Relaxed structures from a DFT study of one V atom on free-standing pristine monolayer GaSe

They can include metastable forms and reference structures, such as a clean host or a free molecule. Learned potentials proposed many of the starting structures, and made any amorphous part.

A slab (Ga32Se32V, net moment 3 μB), relaxed in r2SCAN+rVV10:
65
Lattice="15.0029 0 0 -7.5014 12.9929 0 0 0 19" pbc="T T F"
Se 7.458 4.338 6.248
Se 1.852 1.1 6.271
Se 5.595 1.108 6.254
Se 9.351 1.096 6.278
Se 13.105 1.095 6.279
Se -0.022 4.341 6.283
Se 3.724 4.345 6.28
Se 11.249 4.333 6.25
Se -1.895 7.589 6.291
Se 1.854 7.591 6.283
Se 5.598 7.587 6.273
Se 9.366 7.566 6.278
Se -3.753 10.836 6.277
Se -0.009 10.828 6.257
Se 3.725 10.837 6.279
Se 7.486 10.831 6.315
Ga -0.023 2.176 7.435
Ga 3.732 2.178 7.43
Ga 7.467 2.184 7.423
Ga 11.226 2.186 7.431
Ga -1.903 5.417 7.435
Ga 1.852 5.425 7.439
Ga 5.605 5.419 7.431
Ga 9.354 5.38 7.435
Ga 7.492 8.638 7.419
Ga -3.777 8.672 7.441
Ga -0.019 8.68 7.436
Ga 3.729 8.674 7.436
Ga -5.617 11.928 7.417
Ga -1.869 11.938 7.437
Ga 1.843 11.922 7.433
Ga 5.597 11.924 7.432
Ga -5.615 11.953 9.848
Ga -0.027 2.179 9.868
Ga 3.735 2.179 9.865
Ga 7.469 2.187 9.855
Ga 11.212 2.199 9.863
Ga -1.909 5.418 9.867
Ga 1.85 5.426 9.87
Ga 5.607 5.419 9.866
Ga 9.35 5.433 9.879
Ga 7.47 8.631 9.851
Ga -3.786 8.678 9.883
Ga -0.023 8.685 9.868
Ga 3.723 8.675 9.869
Ga -1.904 11.925 9.881
Ga 1.826 11.927 9.865
Ga 5.511 11.975 9.865
Se 7.473 10.846 10.947
Se 1.852 1.1 11.034
Se 5.605 1.105 11.028
Se 9.343 1.102 11.015
Se 13.091 1.114 11.037
Se -0.028 4.342 11.027
Se 3.727 4.343 11.024
Se 7.472 4.339 11.03
Se 11.226 4.342 11.039
Se -1.899 7.589 11.022
Se 1.85 7.595 11.029
Se 5.598 7.59 11.034
Se -0.024 10.842 11.039
Se 3.704 10.84 11.039
Se 9.34 7.679 11.134
Se -3.846 10.811 11.123
V 9.12 9.878 12.752

A slab (Ga32Se32V, net moment 3 μB), relaxed in r2SCAN+rVV10:
65
Lattice="15.0029 0 0 -7.5014 12.9929 0 0 0 19" pbc="T T F"
Se 5.648 1.067 6.25
Se 3.749 4.346 6.247
Se 5.614 7.574 6.248
Se 1.905 1.079 6.274
Se 9.381 1.078 6.275
Se 13.142 1.075 6.31
Se 0.006 4.332 6.27
Se 7.504 4.329 6.274
Se 11.258 4.33 6.276
Se -1.869 7.574 6.279
Se 1.876 7.578 6.277
Se 9.4 7.567 6.252
Se -3.741 10.821 6.287
Se 0.007 10.824 6.279
Se 3.751 10.82 6.269
Se 7.52 10.805 6.274
Ga 0.04 2.167 7.416
Ga 3.792 2.183 7.432
Ga 7.498 2.161 7.428
Ga 11.251 2.166 7.427
Ga -1.869 5.409 7.433
Ga 1.886 5.411 7.427
Ga 5.62 5.417 7.419
Ga 9.377 5.418 7.429
Ga 7.507 8.62 7.432
Ga -3.749 8.651 7.432
Ga 0.005 8.659 7.436
Ga 3.758 8.653 7.427
Ga -5.621 11.908 7.437
Ga -1.866 11.914 7.432
Ga 1.882 11.907 7.432
Ga 5.644 11.875 7.414
Ga 0.038 2.19 9.847
Ga 5.622 11.864 9.845
Ga 3.749 2.164 9.876
Ga 7.479 2.166 9.861
Ga 11.164 2.216 9.861
Ga -1.873 5.412 9.865
Ga 1.888 5.411 9.862
Ga 5.62 5.415 9.851
Ga 9.364 5.431 9.861
Ga -3.755 8.651 9.864
Ga 0.003 8.66 9.866
Ga 3.759 8.651 9.862
Ga 7.5 8.662 9.876
Ga -5.63 11.913 9.879
Ga -1.869 11.918 9.864
Ga 1.877 11.909 9.865
Se 13.124 1.083 10.945
Se 5.63 1.082 11.035
Se 9.359 1.081 11.035
Se 0.004 4.331 11.03
Se 3.757 4.336 11.026
Se 7.495 4.333 11.013
Se 11.244 4.347 11.035
Se -1.875 7.575 11.025
Se 1.88 7.576 11.021
Se 5.624 7.57 11.026
Se 9.378 7.576 11.034
Se -3.744 10.823 11.019
Se 0.004 10.828 11.024
Se 3.752 10.822 11.03
Se 1.802 1.047 11.126
Se 7.495 10.904 11.122
V 14.781 0.13 12.753

A slab (Ga32Se32V, net moment 3 μB), relaxed in r2SCAN+rVV10:
65
Lattice="15.0029 0 0 -7.5014 12.9929 0 0 0 19" pbc="T T F"
Se 1.887 1.073 6.348
Se 5.633 1.076 6.344
Se 9.373 1.082 6.347
Se -0.004 4.348 6.349
Se 3.753 4.333 6.327
Se 7.499 4.332 6.35
Se 11.244 4.336 6.327
Se -1.87 7.593 6.343
Se 1.872 7.591 6.343
Se 5.624 7.579 6.349
Se 9.379 7.582 6.349
Se -3.738 10.827 6.344
Se 3.747 10.826 6.348
Se 7.501 10.82 6.328
Se 13.121 1.08 6.365
Se 0.004 10.831 6.354
Ga 0.012 2.174 7.455
Ga 3.764 2.173 7.499
Ga 7.498 2.167 7.507
Ga 11.238 2.183 7.496
Ga -1.894 5.428 7.502
Ga 1.889 5.424 7.499
Ga 5.618 5.41 7.503
Ga 9.377 5.415 7.503
Ga -3.747 8.665 7.507
Ga 0.002 8.666 7.508
Ga 3.749 8.66 7.507
Ga 7.501 8.664 7.503
Ga -5.624 11.89 7.502
Ga -1.871 11.911 7.508
Ga 1.877 11.913 7.507
Ga 5.633 11.891 7.497
Ga 0.024 2.179 9.875
Ga 3.76 2.17 9.933
Ga 7.494 2.17 9.939
Ga 11.207 2.224 9.929
Ga -1.888 5.445 9.936
Ga 1.882 5.421 9.933
Ga 5.622 5.413 9.937
Ga 9.375 5.421 9.937
Ga -3.745 8.666 9.939
Ga 0.003 8.663 9.94
Ga 3.749 8.655 9.939
Ga 7.506 8.656 9.938
Ga 5.653 11.843 9.929
Ga -5.607 11.885 9.936
Ga -1.874 11.914 9.94
Ga 1.887 11.918 9.937
Se 1.856 1.075 11.127
Se 5.626 1.087 11.102
Se 9.376 1.094 11.098
Se 13.099 1.066 11.056
Se -0.017 4.318 11.126
Se 3.749 4.331 11.1
Se 7.5 4.335 11.093
Se 11.25 4.354 11.117
Se -1.876 7.595 11.108
Se 1.877 7.579 11.103
Se 5.627 7.578 11.094
Se 9.38 7.582 11.095
Se -3.739 10.821 11.107
Se 0.01 10.835 11.093
Se 3.759 10.824 11.098
Se 7.52 10.815 11.117
V -0.143 2.088 12.673

A slab (Ga32Se32V, net moment 1 μB), relaxed in r2SCAN+rVV10:
65
Lattice="15.0029 0 0 -7.5014 12.9929 0 0 0 19" pbc="T T F"
Se -3.655 10.787 6.64
Se 1.879 1.151 6.724
Se 5.646 1.099 6.819
Se 9.415 1.087 6.837
Se 7.529 4.333 6.803
Se 3.754 4.353 6.827
Se -1.866 7.576 6.822
Se 1.894 7.588 6.832
Se 0.048 10.828 6.807
Se -0.001 4.329 6.884
Se 11.263 4.328 6.854
Se 5.666 7.62 6.939
Se 9.341 7.601 6.92
Se 3.804 10.836 6.917
Se 7.532 10.832 6.869
Se 13.183 1.041 7.005
Ga -5.463 11.945 7.829
Ga 3.739 2.166 7.945
Ga -1.868 11.89 7.917
Ga 7.527 2.177 7.976
Ga 11.27 2.169 8.012
Ga -1.88 5.433 8.011
Ga 1.885 5.434 8.004
Ga 5.655 5.398 7.976
Ga 9.377 5.406 8.016
Ga -3.732 8.704 7.954
Ga 0.011 8.667 7.98
Ga 3.743 8.66 8.046
Ga 1.891 11.918 8.003
Ga 0.083 2.171 8.06
Ga 7.518 8.736 8.137
Ga 5.698 11.845 8.131
Ga -5.732 11.969 10.232
Ga 3.748 2.144 10.391
Ga 7.518 2.172 10.41
Ga 11.202 2.209 10.436
Ga 1.873 5.443 10.436
Ga 5.621 5.351 10.386
Ga 9.361 5.41 10.447
Ga -1.916 5.48 10.436
Ga -3.787 8.737 10.388
Ga -0.019 8.676 10.415
Ga -1.93 11.893 10.351
Ga 1.838 11.912 10.425
Ga 0.089 2.278 10.5
Ga 3.713 8.641 10.473
Ga 7.439 8.681 10.606
Ga 5.658 11.739 10.586
Se 5.634 1.064 11.519
Se 3.754 4.309 11.54
Se -3.846 10.911 11.501
Se 9.38 1.081 11.605
Se 13.161 1.14 11.647
Se 7.493 4.314 11.595
Se 11.248 4.344 11.619
Se -0.044 4.447 11.608
Se 5.553 7.449 11.579
Se 1.832 7.588 11.617
Se 9.4 7.576 11.591
Se -1.926 7.652 11.568
Se -0.058 10.846 11.552
Se 3.651 10.817 11.633
Se 1.92 1.442 11.898
V 7.71 12.606 12.007
Se 7.032 10.344 12.36

A slab (Ga32Se32V, net moment 5 μB), relaxed in r2SCAN+rVV10:
65
Lattice="15.0029 0 0 -7.5014 12.9929 0 0 0 19" pbc="T T F"
Se 13.092 1.049 6.433
Se 7.453 10.816 6.433
Se 1.921 1.111 6.489
Se 9.349 1.078 6.525
Se 7.501 4.332 6.515
Se 11.25 4.33 6.507
Se 0.01 4.352 6.469
Se -1.877 7.58 6.508
Se 1.869 7.559 6.511
Se 5.607 7.559 6.525
Se 9.374 7.58 6.507
Se -3.729 10.828 6.469
Se -0.022 10.834 6.511
Se 3.707 10.804 6.52
Se 5.547 1.131 6.722
Se 3.752 4.24 6.722
Ga 11.261 2.15 7.624
Ga -0.022 2.157 7.555
Ga 7.491 8.68 7.624
Ga -5.646 11.897 7.555
Ga 5.598 11.895 7.626
Ga 7.511 2.195 7.723
Ga -1.862 5.408 7.654
Ga 1.855 5.415 7.713
Ga 5.655 5.41 7.723
Ga 9.374 5.413 7.671
Ga 3.728 8.637 7.683
Ga -3.75 8.678 7.654
Ga -0.001 8.663 7.669
Ga -1.886 11.894 7.713
Ga 1.841 11.905 7.683
Ga 3.634 2.099 7.996
Ga 0.123 1.98 9.964
Ga -5.726 12.112 9.964
Ga 7.561 2.202 10.14
Ga 11.244 2.2 10.062
Ga -1.816 5.383 10.082
Ga 1.87 5.397 10.137
Ga 5.686 5.449 10.14
Ga 9.395 5.426 10.106
Ga 3.719 8.623 10.116
Ga 7.526 8.639 10.062
Ga -3.749 8.73 10.082
Ga 0 8.663 10.104
Ga -1.894 11.916 10.137
Ga 1.824 11.905 10.116
Ga 5.522 11.852 10.064
Ga 3.668 2.119 10.533
Se 0.023 4.183 11.197
Se 11.288 4.334 11.246
Se -1.883 7.576 11.228
Se 9.396 7.611 11.246
Se -3.868 10.923 11.197
Se 13.101 1 11.268
Se 5.767 1.069 11.314
Se 9.439 1.085 11.272
Se 7.552 4.361 11.315
Se 3.808 4.462 11.314
Se 1.844 7.562 11.291
Se 5.658 7.634 11.273
Se -0.031 10.811 11.291
Se 3.683 10.79 11.26
Se 7.415 10.848 11.268
V 0.587 0.341 11.873
Se 2.51 1.45 12.567

A slab (Ga32Se32V, net moment 5 μB), relaxed in r2SCAN+rVV10:
65
Lattice="15.0029 0 0 -7.5014 12.9929 0 0 0 19" pbc="T T F"
Se 7.342 10.696 6.772
Se 1.889 1.152 7.015
Se 3.587 10.769 6.988
Se 9.329 1.074 7.141
Se 13.124 1.063 7.136
Se 11.228 4.322 7.134
Se 1.8 7.547 7.149
Se 5.568 7.524 7.116
Se 3.718 4.297 7.221
Se 7.47 4.301 7.158
Se -1.934 7.602 7.188
Se 9.381 7.55 7.166
Se -0.133 10.826 7.216
Se 5.57 1.055 7.279
Se -0.042 4.29 7.276
Se -3.95 10.883 7.352
Ga 5.57 11.771 8.06
Ga 3.697 8.657 8.238
Ga 7.451 8.694 8.171
Ga 0.049 2.043 8.327
Ga 11.233 2.143 8.263
Ga -1.937 5.425 8.321
Ga 1.855 5.411 8.345
Ga 5.604 5.395 8.324
Ga 9.347 5.383 8.311
Ga -0.047 8.651 8.338
Ga 1.821 11.886 8.268
Ga -6.081 11.982 8.275
Ga 3.659 2.126 8.392
Ga 7.479 2.155 8.351
Ga -3.81 8.684 8.372
Ga -1.998 11.889 8.432
V 0.475 0.013 10.431
Ga 5.627 11.754 10.5
Ga 7.531 8.737 10.616
Ga 11.274 2.149 10.685
Ga 5.655 5.438 10.746
Ga 9.369 5.385 10.744
Ga -1.939 5.463 10.741
Ga 3.768 8.688 10.677
Ga 1.927 11.911 10.699
Ga 7.506 2.166 10.78
Ga 1.934 5.494 10.768
Ga -3.723 8.612 10.807
Ga 0.012 8.659 10.772
Ga 3.687 2.189 10.851
Ga 0.067 2.459 10.858
Ga -4.986 11.893 10.938
Ga -1.78 11.882 10.86
Se 13.21 1.02 11.755
Se 5.669 7.642 11.816
Se 3.816 10.85 11.843
Se 7.55 10.853 11.84
Se 9.418 1.07 11.884
Se 7.503 4.332 11.934
Se 11.253 4.293 11.903
Se 3.784 4.402 11.94
Se 1.923 7.638 11.921
Se 9.334 7.575 11.863
Se 0.118 10.82 11.943
Se 5.622 1.087 11.953
Se -0.024 4.523 11.954
Se -1.856 7.562 11.964
Se 1.843 1.347 12.228
Se -3.462 10.637 12.219

A slab (Ga32Se32V, net moment 5 μB), relaxed in r2SCAN+rVV10:
65
Lattice="15.0029 0 0 -7.5014 12.9929 0 0 0 19" pbc="T T F"
Se 13.153 1.073 6.975
Se 1.933 1.061 7.085
Se 5.652 1.074 7.128
Se 9.37 1.063 7.088
Se 3.775 4.319 7.132
Se 7.526 4.319 7.131
Se 0.032 4.353 7.082
Se 11.268 4.352 7.088
Se -1.851 7.564 7.138
Se 1.903 7.568 7.123
Se 5.651 7.568 7.129
Se 9.4 7.567 7.125
Se -3.73 10.819 7.141
Se 0.028 10.819 7.139
Se 3.752 10.795 7.087
Se 7.55 10.793 7.089
Ga 0.126 2.213 8.232
Ga 11.186 2.207 8.23
Ga 5.651 11.795 8.229
Ga 3.777 2.15 8.286
Ga 7.525 2.152 8.286
Ga -1.85 5.382 8.281
Ga 1.897 5.406 8.282
Ga 5.651 5.403 8.286
Ga 9.402 5.407 8.284
Ga -3.729 8.649 8.286
Ga 0.028 8.649 8.284
Ga 7.529 8.65 8.284
Ga 3.772 8.652 8.282
Ga -5.62 11.91 8.285
Ga -1.85 11.902 8.288
Ga 1.917 11.909 8.283
V 13.16 1.077 9.5
Ga 3.777 2.15 10.719
Ga 7.525 2.151 10.718
Ga -1.851 5.382 10.715
Ga 1.897 5.406 10.714
Ga 5.65 5.403 10.715
Ga 9.402 5.407 10.716
Ga -3.729 8.649 10.713
Ga 0.028 8.65 10.711
Ga 7.529 8.65 10.716
Ga 3.773 8.652 10.714
Ga -5.62 11.911 10.719
Ga -1.851 11.903 10.716
Ga 1.917 11.909 10.717
Ga 0.126 2.213 10.769
Ga 11.187 2.207 10.771
Ga 5.651 11.796 10.77
Se 1.932 1.062 11.918
Se 5.652 1.074 11.877
Se 9.371 1.062 11.914
Se 3.774 4.32 11.868
Se 7.526 4.32 11.871
Se 0.032 4.355 11.915
Se 11.268 4.352 11.912
Se -1.851 7.564 11.858
Se 1.902 7.568 11.872
Se 5.65 7.569 11.869
Se 9.4 7.567 11.875
Se -3.73 10.818 11.862
Se 0.028 10.818 11.861
Se 3.752 10.795 11.912
Se 7.549 10.793 11.912
Se 13.154 1.073 12.025

A slab (Ga32Se32V, net moment 1 μB), relaxed in r2SCAN+rVV10:
65
Lattice="15.0029 0 0 -7.5014 12.9929 0 0 0 19" pbc="T T F"
Se 1.874 1.082 6.975
Se 5.655 1.074 7.087
Se 9.375 1.085 7.127
Se 13.094 1.074 7.087
Se 7.499 4.33 7.132
Se 11.25 4.331 7.132
Se -0.01 4.364 7.088
Se 3.756 4.366 7.084
Se -1.879 7.578 7.126
Se 1.873 7.576 7.142
Se 5.627 7.579 7.128
Se 9.375 7.579 7.132
Se -3.729 10.804 7.09
Se -0.006 10.83 7.142
Se 3.752 10.829 7.141
Se 7.475 10.805 7.088
Ga -0.094 2.219 8.229
Ga 3.846 2.225 8.231
Ga -5.629 11.805 8.23
Ga 7.501 2.162 8.286
Ga 11.249 2.162 8.286
Ga -1.876 5.418 8.285
Ga 1.874 5.393 8.283
Ga 5.622 5.417 8.285
Ga 9.374 5.413 8.287
Ga -3.749 8.661 8.286
Ga -0.005 8.661 8.288
Ga 3.752 8.661 8.289
Ga 7.496 8.663 8.286
Ga -1.896 11.922 8.285
Ga 1.873 11.914 8.289
Ga 5.641 11.92 8.284
V 1.878 1.086 9.499
Ga 7.502 2.161 10.718
Ga 11.25 2.162 10.718
Ga -1.876 5.417 10.717
Ga 1.874 5.393 10.718
Ga 5.622 5.417 10.718
Ga 9.375 5.414 10.716
Ga -3.749 8.661 10.718
Ga -0.005 8.661 10.715
Ga 3.753 8.66 10.716
Ga 7.496 8.662 10.718
Ga -1.895 11.92 10.719
Ga 1.874 11.913 10.716
Ga 5.642 11.92 10.718
Ga -0.092 2.22 10.77
Ga 3.849 2.221 10.768
Ga -5.627 11.806 10.77
Se 5.657 1.072 11.917
Se 9.377 1.085 11.877
Se 13.096 1.074 11.914
Se 7.499 4.33 11.87
Se 11.25 4.331 11.871
Se -0.01 4.363 11.915
Se 3.756 4.363 11.915
Se -1.879 7.578 11.877
Se 1.874 7.575 11.862
Se 5.627 7.579 11.877
Se 9.375 7.579 11.872
Se -3.73 10.804 11.913
Se -0.005 10.829 11.863
Se 3.753 10.83 11.863
Se 7.477 10.806 11.914
Se 1.877 1.084 12.025

A slab (Ga32Se32V, net moment 1 μB), relaxed in r2SCAN+rVV10:
65
Lattice="15.0029 0 0 -7.5014 12.9929 0 0 0 19" pbc="T T F"
Se 3.64 10.755 6.594
Se 7.654 10.751 6.586
Se 13.146 1.106 6.811
Se 3.763 4.311 6.848
Se 7.526 4.311 6.849
Se 1.863 7.553 6.84
Se 5.644 7.557 6.831
Se 9.428 7.551 6.839
Se 5.645 1.101 6.892
Se -1.856 7.573 6.856
Se -3.726 10.849 6.886
Se 0.015 10.849 6.887
Se 1.834 1.112 7
Se 9.454 1.112 7.002
Se -0.004 4.276 7.009
Se 11.294 4.275 7.009
Ga 5.65 11.73 7.548
Ga 3.751 8.682 7.927
Ga 7.539 8.681 7.922
Ga 1.915 5.408 8.032
Ga 5.644 5.389 7.999
Ga 9.375 5.407 8.032
Ga -3.721 8.663 8.015
Ga 0.008 8.663 8.016
Ga -5.653 11.877 8.009
Ga -1.856 11.934 8.047
Ga 1.94 11.879 8.014
Ga 3.771 2.179 8.069
Ga 7.517 2.179 8.07
Ga -1.857 5.45 8.101
Ga -0.082 2.107 8.199
Ga 11.37 2.107 8.199
Ga 5.656 12.093 9.898
Ga 5.644 5.387 10.432
Ga 1.94 5.476 10.444
Ga 9.348 5.476 10.444
Ga -3.732 8.696 10.447
Ga 0.018 8.696 10.448
Ga 3.8 8.706 10.376
Ga 7.49 8.703 10.371
Ga 3.763 2.19 10.498
Ga 7.525 2.19 10.499
Ga -1.857 5.502 10.523
Ga -5.665 11.917 10.461
Ga -1.857 11.949 10.469
Ga 1.951 11.916 10.466
Ga -0.113 2.195 10.685
Ga 11.399 2.195 10.684
Se 5.645 7.587 11.522
Se 1.871 1.081 11.635
Se 9.417 1.082 11.637
Se 3.775 4.36 11.639
Se 7.513 4.361 11.64
Se 0.084 4.473 11.63
Se 11.205 4.473 11.63
Se 1.934 7.649 11.567
Se 9.354 7.648 11.566
Se -3.75 10.867 11.59
Se 0.034 10.867 11.593
Se 5.644 1.106 11.655
Se -1.857 7.668 11.657
Se 3.753 10.781 11.68
Se 7.532 10.78 11.671
V 5.642 12.385 12.235
Se 13.144 1.831 12.414

A slab (Ga32Se32V, net moment 3 μB), relaxed in r2SCAN+rVV10:
65
Lattice="15.0029 0 0 -7.5014 12.9929 0 0 0 19" pbc="T T F"
V 7.481 12.766 6.245
Se 1.78 1.061 7.859
Se 13.165 1.074 7.892
Se 5.611 1.115 7.977
Se 9.347 1.114 7.977
Se -0.018 4.368 7.979
Se 3.734 4.364 7.968
Se 7.479 4.355 7.985
Se 11.23 4.364 7.966
Se -1.896 7.611 7.972
Se 1.858 7.612 7.972
Se 5.595 7.595 7.961
Se 9.367 7.595 7.959
Se -3.767 10.86 7.97
Se -0.019 10.86 7.977
Se 3.728 10.86 7.969
Se 7.483 10.859 8.053
Ga -0.01 2.192 9.12
Ga 3.721 2.192 9.124
Ga 7.476 2.19 9.149
Ga 11.23 2.196 9.124
Ga -1.904 5.445 9.131
Ga 1.867 5.447 9.133
Ga 5.597 5.428 9.139
Ga 9.363 5.429 9.135
Ga 7.48 8.595 9.133
Ga -3.77 8.691 9.131
Ga -0.018 8.694 9.134
Ga 3.729 8.692 9.132
Ga 1.85 11.949 9.141
Ga -1.887 11.951 9.139
Ga -5.602 11.964 9.152
Ga 5.565 11.956 9.156
Ga -0.006 2.2 11.563
Ga 3.773 2.222 11.571
Ga 7.487 2.191 11.581
Ga 11.207 2.222 11.566
Ga 5.603 5.446 11.572
Ga 9.364 5.443 11.567
Ga -1.899 5.452 11.564
Ga 1.867 5.451 11.566
Ga -3.764 8.7 11.563
Ga -0.013 8.701 11.565
Ga 3.738 8.702 11.565
Ga 7.487 8.688 11.568
Ga -5.618 11.981 11.584
Ga -1.885 11.951 11.574
Ga 1.858 11.95 11.576
Ga 5.589 11.971 11.585
Se 1.875 1.142 12.734
Se 9.355 1.109 12.748
Se 13.105 1.141 12.722
Se -0.017 4.374 12.71
Se 7.484 4.367 12.723
Se 11.238 4.386 12.743
Se -1.89 7.618 12.719
Se 1.864 7.618 12.718
Se 5.61 7.618 12.726
Se 9.366 7.616 12.721
Se -3.761 10.862 12.728
Se -0.013 10.861 12.726
Se 3.731 10.862 12.734
Se 7.49 10.875 12.685
Se 5.626 1.105 12.755
Se 3.733 4.39 12.75
